Relaxed point defects in Sr3RhC3N3 (P63/m)

Each is one defect in a periodic cell, named by the atoms that it adds and removes. Nearby atoms may have rearranged, and its site needn't be the most stable one. Unless it was free, the lattice is the bulk crystal's, which may come from another functional.

Rh in place of one C atom (C17N18Rh7Sr18, charge -4, atomic moments summing to 1 μB), relaxed in r2SCAN:
60
Lattice="8.8756 0 -5.4348 -4.4378 7.6865 -5.4348 4.4378 7.6865 5.4348" pbc="T T T"
N 3.248 5.397 -6.862
Sr 6.078 5.488 -6.876
N 6.848 7.897 -6.89
Sr 1.499 7.185 -6.777
C 1.866 9.939 -6.754
Sr 5.483 10.448 -6.839
N 3.06 9.627 -6.733
Rh 6.83 5.109 -4.22
N 9.834 1.962 -4.106
Sr 7.056 2.248 -4.095
Sr 3.439 4.971 -4.098
Rh 0.001 5.112 -4.094
C -1.877 5.329 -4.11
Sr 7.284 8.028 -4.083
Sr -1.511 8.12 -4.1
N 5.588 9.931 -4.081
Sr 2.641 9.969 -4.074
C 5.211 11.106 -4.085
Sr 7.787 12.557 -4.095
Rh 4.416 12.827 -4.08
C 5.603 14.301 -4.084
N 6.504 15.143 -4.064
C 9.651 3.209 -4.036
Rh 9.327 5.023 -3.977
C 1.131 6.637 -4.044
N 1.941 7.567 -4.035
N 5.444 6.321 -3.878
N 2.385 0.116 -1.388
C 3.645 4.218 -1.363
N 3.252 5.384 -1.359
Sr 6.14 5.501 -1.446
Sr 10.433 7.187 -1.424
C 7.743 8.705 -1.361
C -1.139 8.751 -1.409
N 11.972 9.591 -1.418
N 3.118 9.837 -1.379
C 1.895 10.034 -1.383
C 10.795 9.963 -1.413
Rh 8.91 10.196 -1.426
Rh 0.013 10.268 -1.403
Sr 5.567 10.448 -1.36
C 8.068 11.897 -1.395
Sr 1.939 12.993 -1.387
C 3.245 1 -1.348
Rh 4.417 2.485 -1.314
Sr 1.023 2.866 -1.287
Sr 1.478 7.221 -1.288
C -0.673 12.026 -1.341
N -0.919 13.237 -1.309
N 6.805 7.914 -1.228
C 6.983 5.399 1.317
N 2.154 7.617 1.293
Sr 2.608 10.02 1.337
N 1.349 13.274 1.273
Sr 3.46 4.852 1.368
N 5.803 5.763 1.352
C 1.332 6.671 1.38
Sr 7.404 8.169 1.368
N 5.519 9.862 1.373
C 5.215 11.061 1.363

Rh in place of one N atom (C18N17Rh7Sr18, charge -2), loosely relaxed in r2SCAN:
60
Lattice="8.8756 0 -5.4348 -4.4378 7.6865 -5.4348 4.4378 7.6865 5.4348" pbc="T T T"
N 6.962 7.882 -6.957
N 3.225 5.406 -6.899
Sr 1.483 7.204 -6.796
N 3.093 9.773 -6.791
C 1.878 9.992 -6.783
Sr 5.536 10.46 -6.819
Sr 6.303 5.415 -6.733
Sr 6.994 2.473 -4.081
C 9.54 3.435 -4.065
Sr 3.299 4.563 -4.099
Rh -0.029 5.108 -4.109
Rh 8.824 5.178 -4.052
C -1.906 5.399 -4.088
C 6.866 5.351 -4.075
N -3.105 5.673 -4.102
Rh 5.408 6.473 -4.068
C 1.171 6.583 -4.095
C 9.961 6.67 -4.093
N 2.02 7.475 -4.084
Sr -1.52 8.183 -4.129
Sr 7.605 8.32 -4.103
Sr 2.709 9.929 -4.098
N 5.799 10.085 -4.117
C 5.251 11.192 -4.103
Sr 7.766 12.61 -4.117
Rh 4.367 12.87 -4.089
C 5.532 14.366 -4.077
C -1.08 8.778 -1.454
C 8.109 11.946 -1.455
N 2.334 0.183 -1.368
C 3.234 1.029 -1.357
Sr 6.319 5.374 -1.421
Sr 1.466 7.195 -1.389
Sr 10.334 7.218 -1.364
N 3.127 9.68 -1.389
N 11.986 9.69 -1.38
C 1.933 9.997 -1.402
C 10.789 9.988 -1.378
Rh 8.914 10.235 -1.388
Rh 0.066 10.297 -1.395
Sr 5.54 10.458 -1.407
C -0.715 12.02 -1.368
Sr 1.918 13.044 -1.384
N -1.098 13.198 -1.358
Rh 4.426 2.495 -1.322
Sr 1.053 2.848 -1.331
C 3.649 4.218 -1.311
N 3.176 5.351 -1.311
C 7.752 8.735 -1.321
N 6.899 7.861 -1.218
C 6.92 5.404 1.339
N 1.992 7.524 1.323
Sr 2.527 10.012 1.34
C 5.128 11.048 1.337
N 1.129 2.272 1.357
Sr 3.309 4.878 1.375
N 5.728 5.715 1.362
N 10.78 7.609 1.356
Sr 7.419 8.16 1.383
N 5.535 9.882 1.352

Rh in place of one N atom (C18N17Rh7Sr18, charge -4), loosely relaxed in r2SCAN:
60
Lattice="8.8756 0 -5.4348 -4.4378 7.6865 -5.4348 4.4378 7.6865 5.4348" pbc="T T T"
N 3.185 5.398 -6.871
N 6.969 7.856 -6.949
Sr 1.505 7.24 -6.78
N 3.073 9.797 -6.78
C 1.855 10.018 -6.767
Sr 5.544 10.364 -6.816
Sr 6.262 5.426 -6.701
N 9.895 2.133 -4.071
Sr 6.996 2.496 -4.076
C 9.572 3.349 -4.056
Sr 3.212 4.855 -4.094
Rh -0.104 5.069 -4.104
Rh 8.9 5.102 -4.075
C -1.967 5.336 -4.072
C 6.939 5.331 -4.059
N -3.148 5.707 -4.102
Rh 5.469 6.476 -4.079
C 1.016 6.618 -4.077
C 9.941 6.669 -4.112
N 1.812 7.571 -4.08
Sr -1.523 8.119 -4.123
Sr 7.666 8.297 -4.111
Sr 2.815 9.872 -4.091
N 5.904 10.127 -4.098
C 5.309 11.21 -4.095
Sr 7.761 12.609 -4.106
Rh 4.392 12.876 -4.095
C 5.549 14.38 -4.076
C -1.048 8.737 -1.463
N 2.347 0.142 -1.375
C 3.226 1.014 -1.356
Sr 6.286 5.37 -1.443
Sr 10.349 7.227 -1.379
Sr 1.534 7.296 -1.398
N 11.997 9.67 -1.391
N 3.132 9.805 -1.39
C 10.806 10 -1.382
C 1.917 10.06 -1.416
Rh 8.931 10.241 -1.386
Rh 0.034 10.316 -1.421
Sr 5.576 10.369 -1.39
C 8.073 11.933 -1.414
C -0.73 12.039 -1.379
Sr 1.919 12.999 -1.385
N -1.056 13.238 -1.359
Rh 4.4 2.495 -1.33
Sr 1.059 2.826 -1.33
C 3.604 4.216 -1.329
N 3.116 5.346 -1.328
C 7.796 8.714 -1.32
N 6.953 7.823 -1.234
C 6.942 5.389 1.328
N 1.957 7.557 1.314
N 5.488 9.828 1.344
Sr 2.649 9.964 1.333
C 5.194 11.042 1.335
Sr 3.315 4.978 1.362
N 5.751 5.71 1.354
N 10.808 7.616 1.367
Sr 7.378 8.145 1.38

C in place of one Sr atom (C19N18Rh6Sr17, charge +2), loosely relaxed in r2SCAN:
60
Lattice="8.8756 0 -5.4348 -4.4378 7.6865 -5.4348 4.4378 7.6865 5.4348" pbc="T T T"
Sr 6.366 5.309 -6.866
N -1.76 7.799 -6.931
N 2.939 9.832 -6.882
Sr 5.467 10.488 -6.913
C 3.694 4.319 -6.82
N 3.347 5.503 -6.844
Sr 1.318 7.089 -6.724
N 7.021 7.829 -6.668
C 1.76 9.988 -6.669
N 7.792 13.111 -6.716
N 5.569 9.826 -4.188
N 9.602 2.138 -4.089
Sr 6.935 2.342 -4.142
C 9.501 3.351 -4.099
Sr 3.35 4.858 -4.141
Rh 0.056 5.058 -4.1
C -1.834 5.202 -4.11
C 7 5.249 -4.068
Rh 8.881 5.166 -4.075
C 1.218 6.553 -4.084
N 2.149 7.363 -4.08
Sr 2.707 9.828 -4.075
C -0.084 10.239 -4.055
C 5.203 11.005 -4.143
Rh 4.417 12.721 -4.072
N 5.783 5.455 -4.029
Sr 7.338 8.05 -4.01
Sr 7.763 12.568 -4.033
C 5.446 14.304 -4.037
Rh -0.044 10.269 -2.18
C -1.18 8.735 -1.614
C 1.766 9.986 -1.473
C -0.73 11.971 -1.483
N 3.283 5.363 -1.437
Sr 1.242 7.067 -1.45
Sr 10.222 7.184 -1.359
N 6.858 7.8 -1.365
C 7.663 8.738 -1.366
N 11.882 9.682 -1.358
C 10.682 9.964 -1.368
Rh 8.811 10.237 -1.363
Sr 1.01 2.74 -1.289
Sr 6.424 5.303 -1.332
N 2.948 9.826 -1.282
Sr 5.5 10.54 -1.326
Sr 2.018 13.002 -1.334
C 3.694 4.248 -1.226
C 3.303 1.033 -1.073
Rh 4.409 2.574 -0.486
C 1.105 6.69 1.313
N 1.922 7.619 1.266
Sr 7.394 8.113 1.297
N 1.377 12.799 1.28
Sr 3.385 5.179 1.353
C 6.991 5.377 1.371
N 5.848 5.831 1.379
N 10.571 7.638 1.44
Sr 2.56 10.053 1.425
C 5.209 11.017 1.423
N 5.603 9.844 1.455

C in place of one Sr atom (C19N18Rh6Sr17, charge +3, atomic moments summing to 0.3 μB), loosely relaxed in r2SCAN:
60
Lattice="8.8756 0 -5.4348 -4.4378 7.6865 -5.4348 4.4378 7.6865 5.4348" pbc="T T T"
N -1.758 7.795 -6.928
N 2.942 9.789 -6.87
Sr 5.471 10.449 -6.903
C 3.677 4.311 -6.816
Sr 6.347 5.291 -6.821
N 3.302 5.486 -6.83
Sr 1.329 7.099 -6.759
N 7.067 7.796 -6.675
C 1.769 9.988 -6.663
N 7.804 13.108 -6.709
N 5.587 9.844 -4.176
N 9.608 2.122 -4.078
Sr 6.94 2.32 -4.136
C 9.503 3.335 -4.081
Sr 3.382 4.839 -4.142
Rh 0.06 5.068 -4.079
Rh 8.878 5.15 -4.071
C -1.847 5.215 -4.117
C 6.999 5.249 -4.062
C 1.243 6.571 -4.086
N 2.168 7.365 -4.068
Sr 2.712 9.865 -4.075
C -0.06 10.241 -4.064
C 5.202 11.017 -4.146
Rh 4.405 12.731 -4.089
N 5.789 5.495 -4.043
Sr 7.337 8.057 -4.009
Sr 7.729 12.571 -4.027
C 5.446 14.302 -4.045
Rh -0.042 10.265 -2.189
C -1.152 8.715 -1.624
C 1.77 10.006 -1.479
C -0.73 11.966 -1.48
N 3.245 5.349 -1.441
Sr 1.256 7.089 -1.415
Sr 10.231 7.195 -1.354
N 6.848 7.813 -1.369
C 7.662 8.741 -1.369
N 11.894 9.746 -1.368
C 10.685 9.99 -1.365
Rh 8.813 10.238 -1.354
Sr 5.507 10.538 -1.373
Sr 1.989 13.013 -1.386
Sr 6.406 5.322 -1.326
N 2.951 9.848 -1.28
Sr 1.019 2.712 -1.246
C 3.673 4.241 -1.23
C 3.322 1.023 -1.082
Rh 4.408 2.574 -0.498
C 1.092 6.676 1.322
N 1.893 7.616 1.256
Sr 7.411 8.108 1.288
N 1.378 12.795 1.278
Sr 3.388 5.174 1.352
C 6.977 5.384 1.362
N 5.836 5.844 1.376
N 10.596 7.618 1.435
Sr 2.521 10.038 1.421
C 5.203 11.011 1.414
N 5.589 9.85 1.464

C in place of one Sr atom (C19N18Rh6Sr17, charge -3, atomic moments summing to 0.4 μB), relaxed in r2SCAN:
60
Lattice="8.8756 0 -5.4348 -4.4378 7.6865 -5.4348 4.4378 7.6865 5.4348" pbc="T T T"
Sr 6.376 5.357 -6.859
N 2.994 9.483 -6.946
Sr 5.385 10.306 -6.868
C 3.68 4.342 -6.776
N 3.306 5.515 -6.811
Sr 1.266 7.133 -6.786
N 6.723 7.803 -6.636
C 7.581 8.679 -6.636
Sr 2.697 9.781 -4.325
N 9.76 2.069 -4.152
Sr 6.936 2.296 -4.136
C 9.565 3.274 -4.123
Sr 3.375 4.854 -4.085
Rh 0.012 5.006 -4.114
Rh 8.87 5.063 -4.098
C -1.877 5.257 -4.119
C 7.007 5.336 -4.107
N 5.809 5.656 -4.104
C 1.154 6.514 -4.096
N 2.044 7.369 -4.128
C 5.103 11.02 -4.08
Rh 4.379 12.769 -4.144
C 5.523 14.276 -4.147
Sr 7.39 8.146 -4.03
N 5.448 9.834 -4.029
Sr 7.735 12.488 -4.013
C 1.186 10.666 -2.493
C 2.094 10.075 -1.769
N 2.527 0.145 -1.508
C 6.264 2.226 -1.479
Rh 4.425 2.623 -1.465
C 3.286 1.089 -1.388
Sr 1.036 2.738 -1.379
C 3.659 4.368 -1.386
Sr 6.31 5.359 -1.41
N 3.298 5.541 -1.387
Sr 10.293 7.157 -1.442
Sr 1.415 7.354 -1.426
N 6.853 7.845 -1.382
C 7.677 8.766 -1.357
N 11.887 9.668 -1.448
C 10.7 9.985 -1.414
Sr 1.791 13.079 -1.383
N -0.948 13.414 -1.391
Rh 8.822 10.264 -1.333
Sr 5.362 10.411 -1.34
N 3.066 9.435 -1.237
C -0.919 12.191 -1.206
Rh -0.452 10.374 -1.108
Sr 2.367 10.076 1.21
C 6.94 5.425 1.291
N 5.772 5.8 1.25
C 1.115 6.594 1.299
N 10.783 7.505 1.305
N 1.742 7.648 1.328
Sr 7.424 8.189 1.323
N 1.336 12.993 1.335
N 5.447 9.743 1.357
C 5.1 10.929 1.356
Sr 3.646 4.292 1.467

C in place of one N atom (C19N17Rh6Sr18, charge +1), relaxed in r2SCAN:
60
Lattice="8.8756 0 -5.4348 -4.4378 7.6865 -5.4348 4.4378 7.6865 5.4348" pbc="T T T"
N 7.496 2.173 -6.77
Sr 6.273 5.38 -6.832
N 3.356 5.487 -6.803
Sr 1.477 7.193 -6.8
N 6.907 7.854 -6.79
C 7.754 8.75 -6.783
N 3.105 9.938 -6.814
C 1.88 10.039 -6.784
N 7.756 13.159 -6.78
Sr 5.555 10.532 -6.745
N 9.983 2.176 -4.074
Sr 6.868 2.457 -4.084
C 9.624 3.337 -4.065
Sr 3.284 4.773 -4.086
Rh -0.045 5.126 -4.091
Rh 9.026 5.14 -4.058
C 7.049 5.34 -4.101
C -1.919 5.407 -4.087
C 5.796 5.52 -4.075
N -3.112 5.707 -4.089
C 1.13 6.61 -4.087
N 1.961 7.519 -4.081
Sr 7.328 8.134 -4.07
Sr -1.396 8.182 -4.077
N 5.465 9.87 -4.09
Sr 2.547 10.004 -4.071
C 5.161 11.064 -4.067
Sr 7.806 12.541 -4.076
Rh 4.47 12.825 -4.062
C 5.604 14.349 -4.062
N 2.358 0.189 -1.38
C 3.234 1.048 -1.375
Sr 1.061 2.836 -1.401
Sr 1.473 7.212 -1.391
N 6.92 7.77 -1.363
C 7.72 8.707 -1.385
N 3.083 9.633 -1.361
C 1.901 9.978 -1.359
C 10.717 10.06 -1.366
Rh 8.837 10.235 -1.393
Rh 0.027 10.254 -1.356
Sr 5.488 10.479 -1.364
C 8.117 11.985 -1.379
Sr 1.91 13.06 -1.362
Rh 4.433 2.515 -1.339
C 3.664 4.241 -1.334
Sr 6.36 5.3 -1.333
N 3.186 5.372 -1.341
Sr 10.376 7.252 -1.302
C -0.72 11.995 -1.347
N 5.835 5.666 1.348
Sr 7.414 8.17 1.336
C 5.122 11.063 1.344
Sr 3.454 4.825 1.378
C 7.034 5.382 1.362
C 1.296 6.657 1.396
N 2.165 7.51 1.385
N 10.846 7.594 1.361
N 5.539 9.904 1.355
Sr 2.479 10.06 1.358

C in place of one N atom (C19N17Rh6Sr18, charge -1), loosely relaxed in r2SCAN:
60
Lattice="8.8756 0 -5.4348 -4.4378 7.6865 -5.4348 4.4378 7.6865 5.4348" pbc="T T T"
C 3.689 4.322 -6.827
Sr 6.362 5.366 -6.772
N 3.295 5.488 -6.827
Sr 1.425 7.211 -6.811
N 6.898 7.872 -6.826
C 7.725 8.782 -6.81
N 3.061 9.714 -6.792
C 1.864 10.003 -6.794
Sr 5.488 10.526 -6.831
N 9.893 2.151 -4.079
Sr 6.929 2.45 -4.085
C 9.572 3.352 -4.078
Sr 3.325 4.849 -4.091
Rh -0.05 5.136 -4.078
Rh 8.973 5.127 -4.086
C -1.925 5.411 -4.085
C 7.008 5.364 -4.084
N -3.114 5.727 -4.091
C 5.768 5.675 -4.093
C 1.112 6.632 -4.088
N 1.943 7.54 -4.092
Sr 7.37 8.118 -4.089
Sr -1.489 8.214 -4.09
N 5.494 9.893 -4.099
Sr 2.514 10.022 -4.092
C 5.152 11.077 -4.1
Sr 7.799 12.558 -4.095
Rh 4.435 12.834 -4.091
C 5.583 14.348 -4.096
N 2.411 0.191 -1.379
C 3.254 1.089 -1.366
Rh 4.424 2.574 -1.361
C 3.703 4.329 -1.362
Sr 6.369 5.371 -1.407
N 3.321 5.497 -1.372
Sr 10.339 7.215 -1.391
C 7.686 8.771 -1.379
N 3.074 9.708 -1.385
N 11.935 9.745 -1.372
C 1.879 10.01 -1.381
C 10.734 10.016 -1.381
Rh 0.006 10.286 -1.364
Rh 8.856 10.259 -1.403
Sr 5.486 10.54 -1.38
C -0.708 12.04 -1.372
Sr 1.92 13.072 -1.372
N -1.042 13.227 -1.361
Sr 1.048 2.857 -1.34
Sr 1.436 7.207 -1.349
N 6.83 7.886 -1.343
Sr 3.381 4.922 1.347
C 6.998 5.418 1.339
N 2.06 7.54 1.344
N 10.83 7.587 1.344
Sr 7.418 8.208 1.344
N 5.512 9.907 1.348
Sr 2.501 10.012 1.341
C 5.126 11.076 1.348
N 5.808 5.733 1.351
C 1.174 6.666 1.352

N in place of one Sr atom (C18N19Rh6Sr17, charge -3), loosely relaxed in r2SCAN:
60
Lattice="8.8756 0 -5.4348 -4.4378 7.6865 -5.4348 4.4378 7.6865 5.4348" pbc="T T T"
N 4.854 8.55 -9.094
Sr 5.515 10.319 -6.874
N 7.519 2.054 -6.778
C 3.748 4.428 -6.829
Sr 6.43 5.452 -6.835
N 3.388 5.607 -6.848
Sr 1.345 7.243 -6.752
N 3.038 9.744 -6.72
N 7.198 7.822 -6.647
C 9.912 3.209 -4.135
Rh 0.178 4.999 -4.101
Sr 3.511 4.956 -4.099
Rh 8.902 5.108 -4.095
C -1.707 5.243 -4.069
C 7.048 5.302 -4.104
N 5.895 5.789 -4.101
C 1.244 6.568 -4.082
N 2.049 7.502 -4.091
Sr 7.522 8.141 -4.054
N 5.5 9.755 -4.094
Sr 2.456 10.005 -4.068
C 5.152 10.936 -4.11
Rh 4.427 12.699 -4.092
Sr 7.868 12.725 -4.098
C 5.477 14.271 -4.077
N 9.647 2 -3.969
Sr 7.026 2.319 -4.044
N 2.617 0.169 -1.501
C 3.315 1.163 -1.399
C 6.281 2.364 -1.359
Rh 4.433 2.709 -1.435
Sr 1.097 2.923 -1.382
C 3.734 4.468 -1.39
Sr 6.425 5.361 -1.393
N 3.388 5.651 -1.352
Sr 10.329 7.22 -1.384
Sr 1.378 7.254 -1.392
N 7.03 7.834 -1.359
C 7.784 8.813 -1.354
N 3.077 9.662 -1.379
C 1.899 10.044 -1.358
Rh 8.889 10.345 -1.356
Sr 5.492 10.497 -1.387
C -1.008 8.831 -1.343
C 10.768 10.061 -1.342
Rh 0.05 10.417 -1.307
C -0.671 12.166 -1.338
Sr 1.971 13.121 -1.3
N -0.968 13.37 -1.33
C 1.198 6.564 1.346
Sr 7.499 8.196 1.334
N 5.425 9.68 1.305
Sr 2.494 10.066 1.34
C 5.199 10.894 1.324
Sr 3.343 4.795 1.362
C 6.993 5.339 1.367
N 5.812 5.678 1.356
N 1.845 7.628 1.365
N 10.582 7.619 1.356
N 1.508 12.987 1.376

N in place of one Sr atom (C18N19Rh6Sr17, charge +2, atomic moments summing to 1.3 μB), relaxed in r2SCAN:
60
Lattice="8.8756 0 -5.4348 -4.4378 7.6865 -5.4348 4.4378 7.6865 5.4348" pbc="T T T"
N 2.98 9.588 -6.88
Sr 5.464 10.361 -6.887
C 3.684 4.332 -6.803
Sr 6.358 5.336 -6.818
N 3.31 5.506 -6.837
Sr 1.331 7.123 -6.769
N 7.116 7.8 -6.667
C 1.842 9.961 -6.69
N 7.841 13.186 -6.666
N 5.664 9.869 -4.159
N 9.625 2.057 -4.082
Sr 6.925 2.292 -4.113
C 9.5 3.267 -4.076
Sr 3.392 4.882 -4.125
Rh 0.052 5.041 -4.092
Rh 8.87 5.084 -4.061
C -1.857 5.204 -4.104
C 6.997 5.278 -4.073
N 5.804 5.6 -4.073
C 1.204 6.571 -4.083
C 9.948 6.622 -4.093
N 2.1 7.397 -4.073
Sr 2.54 9.925 -4.073
N -0.009 10.34 -4.086
C 5.162 10.996 -4.139
Rh 4.354 12.709 -4.08
C 5.424 14.259 -4.057
Sr 7.434 8.079 -4.03
Sr 7.706 12.488 -4.04
Rh -0.012 10.321 -1.995
C -1.106 8.728 -1.621
N 2.671 0.159 -1.507
N 3.298 5.465 -1.457
C 1.814 9.995 -1.454
C -0.735 12.03 -1.459
Sr 6.386 5.368 -1.35
Sr 1.286 7.124 -1.396
Sr 10.263 7.182 -1.352
N 6.865 7.849 -1.379
C 7.691 8.766 -1.361
N 11.897 9.671 -1.368
C 10.705 9.986 -1.354
Sr 5.477 10.489 -1.377
Sr 1.94 13.092 -1.357
Sr 1.032 2.669 -1.257
C 3.68 4.331 -1.265
N 2.976 9.71 -1.253
Rh 8.835 10.265 -1.336
C 3.357 1.064 -1.123
Rh 4.455 2.639 -0.743
N 1.773 7.639 1.297
Sr 7.436 8.123 1.303
N 1.366 12.816 1.312
Sr 3.367 4.997 1.351
C 6.927 5.391 1.365
N 5.786 5.849 1.371
N 10.558 7.587 1.41
N 5.552 9.809 1.439
Sr 2.492 10.035 1.412
C 5.191 10.978 1.406

N in place of one Rh atom (C18N19Rh5Sr18, charge -2, atomic moments summing to 0.9 μB), relaxed in r2SCAN:
60
Lattice="8.8756 0 -5.4348 -4.4378 7.6865 -5.4348 4.4378 7.6865 5.4348" pbc="T T T"
N 3.24 5.42 -6.795
Sr 6.146 5.398 -6.793
Sr 1.54 7.279 -6.805
N 7.046 7.782 -6.839
N 3.063 9.895 -6.824
Sr 5.55 10.29 -6.613
N 9.744 2.476 -4.256
C 9.789 7.397 -4.174
Sr 7.035 2.32 -4.143
Sr 3.303 5.04 -4.087
Rh -0.052 5.094 -4.085
C 6.89 5.053 -4.103
C -1.92 5.378 -4.053
N 5.761 5.571 -4.13
N -3.119 5.669 -4.054
C 1.033 6.666 -4.098
N 1.865 7.583 -4.103
Sr 7.268 8.005 -4.123
Sr -1.569 8.211 -4.099
Sr 2.637 9.993 -4.102
Sr 7.774 12.609 -4.07
Rh 4.447 12.826 -4.089
C 5.603 14.335 -4.096
N 6.463 15.218 -4.066
N 5.538 9.876 -4.012
C 5.224 11.082 -4.032
C 9.835 3.571 -3.654
N 9.959 4.562 -2.951
Sr 10.226 6.974 -1.535
N 2.336 0.181 -1.369
C 3.246 1.022 -1.372
C 6.274 2.386 -1.39
Rh 4.374 2.541 -1.375
Sr 1.032 2.717 -1.439
C 3.582 4.264 -1.354
Sr 6.25 5.256 -1.415
Sr 1.383 7.291 -1.382
N 7.016 7.675 -1.428
C 7.753 8.665 -1.411
C -1.09 8.783 -1.414
N 11.937 9.623 -1.427
N 3.093 9.794 -1.387
C 10.737 9.909 -1.39
C 1.883 10.055 -1.41
Rh 8.87 10.198 -1.363
Rh 0.017 10.334 -1.413
Sr 5.546 10.456 -1.368
Sr 1.958 13.042 -1.376
N 3.136 5.419 -1.35
C 8.082 11.93 -1.347
C -0.664 12.111 -1.342
N -0.9 13.32 -1.298
C 7.015 5.384 1.303
N 5.838 5.765 1.287
N 2.151 7.332 1.27
Sr 7.413 8.168 1.316
N 5.441 9.837 1.31
Sr 2.504 9.996 1.33
C 5.14 11.041 1.316
Sr 3.432 5.087 1.382

N in place of one Rh atom (C18N19Rh5Sr18, charge -6), loosely relaxed in r2SCAN:
60
Lattice="8.8756 0 -5.4348 -4.4378 7.6865 -5.4348 4.4378 7.6865 5.4348" pbc="T T T"
N 7.07 7.757 -6.865
N 7.536 2.343 -6.75
N 3.21 5.431 -6.812
Sr 1.445 7.243 -6.805
N -2.021 7.773 -6.813
C 1.825 10.031 -6.753
Sr 5.505 10.259 -6.841
Sr 6.225 5.297 -6.72
N 3.033 9.753 -6.712
C 9.667 7.356 -4.226
Sr 7.236 7.949 -4.152
Rh -0.069 5.077 -4.11
Sr 3.308 5.177 -4.11
N 5.738 5.554 -4.103
C 0.963 6.69 -4.109
N 1.805 7.604 -4.099
Sr -1.736 8.211 -4.099
N 5.557 9.891 -4.052
Sr 2.698 9.958 -4.068
C 5.233 11.092 -4.093
Sr 7.778 12.618 -4.097
Rh 4.447 12.849 -4.097
C 5.611 14.371 -4.117
N 9.74 2.26 -4.048
Sr 7.222 2.402 -4.043
C 6.926 5.121 -4.037
C -1.944 5.317 -4.038
N -3.119 5.716 -4.022
N 6.483 15.232 -4
N 10.049 4.425 -2.959
Sr 9.986 6.608 -1.73
C 3.227 1.027 -1.378
Rh 4.368 2.525 -1.387
C 3.624 4.291 -1.425
Sr 6.13 5.279 -1.439
N 3.139 5.433 -1.447
N 7.005 7.666 -1.4
C 7.757 8.65 -1.424
C -1.078 8.766 -1.421
N 3.139 9.887 -1.379
C 10.744 10.023 -1.35
C 1.908 10.059 -1.368
Rh 8.85 10.212 -1.4
Rh 0.034 10.321 -1.375
Sr 5.57 10.46 -1.382
C 8.088 11.95 -1.376
C -0.633 12.115 -1.357
Sr 1.995 12.973 -1.395
Sr 1.382 7.281 -1.337
N -0.915 13.311 -1.274
Sr 1.122 2.947 -1.115
N 2.056 7.402 1.217
Sr 3.303 5.191 1.323
C 6.995 5.387 1.273
N 5.83 5.809 1.28
Sr 7.388 8.178 1.322
N 5.423 9.815 1.33
C 1.238 3.6 1.449
Sr 2.617 9.883 1.39
C 5.194 11.035 1.358

N in place of one Rh atom (C18N19Rh5Sr18, charge -3, atomic moments summing to 1.2 μB), relaxed in r2SCAN:
60
Lattice="8.8756 0 -5.4348 -4.4378 7.6865 -5.4348 4.4378 7.6865 5.4348" pbc="T T T"
N 7.062 7.76 -6.857
N 3.251 5.412 -6.798
Sr 6.204 5.385 -6.784
Sr 1.58 7.302 -6.816
N 3.042 9.962 -6.819
Sr 5.539 10.261 -6.633
N 9.778 2.605 -4.236
C 9.867 7.469 -4.175
Sr 7.079 2.293 -4.149
C 6.441 4.821 -4.128
Sr 3.366 4.945 -4.106
Rh 0.032 5.112 -4.128
C -1.855 5.318 -4.077
N 5.856 5.923 -4.061
C 1.133 6.669 -4.126
N 2.01 7.545 -4.118
Sr 7.338 8.039 -4.115
Sr -1.664 8.154 -4.101
Sr 2.586 10.004 -4.092
Sr 7.775 12.721 -4.071
Rh 4.419 12.767 -4.071
C 5.529 14.316 -4.092
N 5.467 9.81 -4.026
C 5.214 11.031 -4.037
C 9.774 3.685 -3.605
N 9.825 4.651 -2.853
Sr 10.253 7.004 -1.521
N 2.312 0.163 -1.359
C 3.214 1.015 -1.355
C 6.243 2.367 -1.373
Rh 4.343 2.541 -1.353
Sr 1.028 2.807 -1.435
C 3.629 4.29 -1.355
Sr 6.361 5.215 -1.436
N 3.239 5.464 -1.382
Sr 1.391 7.251 -1.394
N 7.028 7.652 -1.371
C 7.754 8.651 -1.39
C -1.082 8.766 -1.445
N 11.944 9.648 -1.445
N 3.086 9.787 -1.369
C 10.742 9.924 -1.42
C 1.876 10.055 -1.408
Rh 8.868 10.181 -1.397
Rh 0.011 10.325 -1.449
Sr 5.545 10.445 -1.377
C 8.086 11.92 -1.384
Sr 1.918 13.035 -1.372
C -0.694 12.093 -1.345
N -0.914 13.308 -1.288
C 6.996 5.349 1.324
N 5.812 5.708 1.3
N 2.227 7.333 1.314
N 10.749 7.585 1.343
Sr 7.429 8.138 1.337
N 5.486 9.84 1.304
Sr 2.512 10.028 1.308
C 5.188 11.045 1.296
Sr 3.385 5.055 1.385
N 1.362 13.206 1.364

N in place of one Rh atom (C18N19Rh5Sr18, charge -5, atomic moments summing to 0.5 μB), loosely relaxed in r2SCAN:
60
Lattice="8.8756 0 -5.4348 -4.4378 7.6865 -5.4348 4.4378 7.6865 5.4348" pbc="T T T"
N 7.518 2.283 -6.776
N 3.244 5.456 -6.819
Sr 1.459 7.253 -6.805
N 7.105 7.743 -6.843
C 1.812 10.035 -6.767
Sr 5.488 10.226 -6.84
Sr 6.253 5.307 -6.718
N 3.015 9.746 -6.717
C 9.736 7.406 -4.201
Rh -0.051 5.082 -4.134
Sr 3.344 5.153 -4.126
N 5.769 5.536 -4.117
C 1.011 6.669 -4.103
N 1.827 7.603 -4.101
Sr 7.231 7.965 -4.138
Sr -1.744 8.223 -4.098
N 5.545 9.894 -4.055
Sr 2.685 9.97 -4.078
C 5.226 11.097 -4.093
Sr 7.778 12.62 -4.087
Rh 4.441 12.852 -4.108
C 5.608 14.373 -4.105
N 9.721 2.241 -4.039
Sr 7.205 2.412 -4.049
C 6.98 5.173 -4.02
C -1.919 5.335 -4.044
N -3.106 5.687 -4.038
N 6.479 15.236 -4.009
N 10.049 4.403 -2.95
Sr 9.952 6.537 -1.691
N 2.412 0.104 -1.371
C 3.225 1.038 -1.375
Rh 4.361 2.543 -1.401
C 3.604 4.295 -1.441
Sr 6.127 5.305 -1.449
N 3.133 5.441 -1.443
Sr 1.326 7.257 -1.376
N 7.002 7.678 -1.406
C 7.747 8.666 -1.411
C -1.071 8.772 -1.419
N 3.128 9.844 -1.369
C 1.904 10.046 -1.374
Rh 8.838 10.221 -1.393
Rh 0.038 10.329 -1.385
Sr 5.559 10.479 -1.381
C 8.097 11.967 -1.378
Sr 1.984 13 -1.396
C 10.728 10.01 -1.343
C -0.644 12.114 -1.348
N -0.912 13.314 -1.284
Sr 1.1 2.936 -1.115
N 2.104 7.402 1.245
Sr 3.319 5.115 1.329
C 6.991 5.402 1.276
N 5.824 5.814 1.285
Sr 7.395 8.188 1.327
N 5.399 9.809 1.334
Sr 2.562 9.951 1.386
C 5.179 11.025 1.359
C 1.227 3.575 1.458
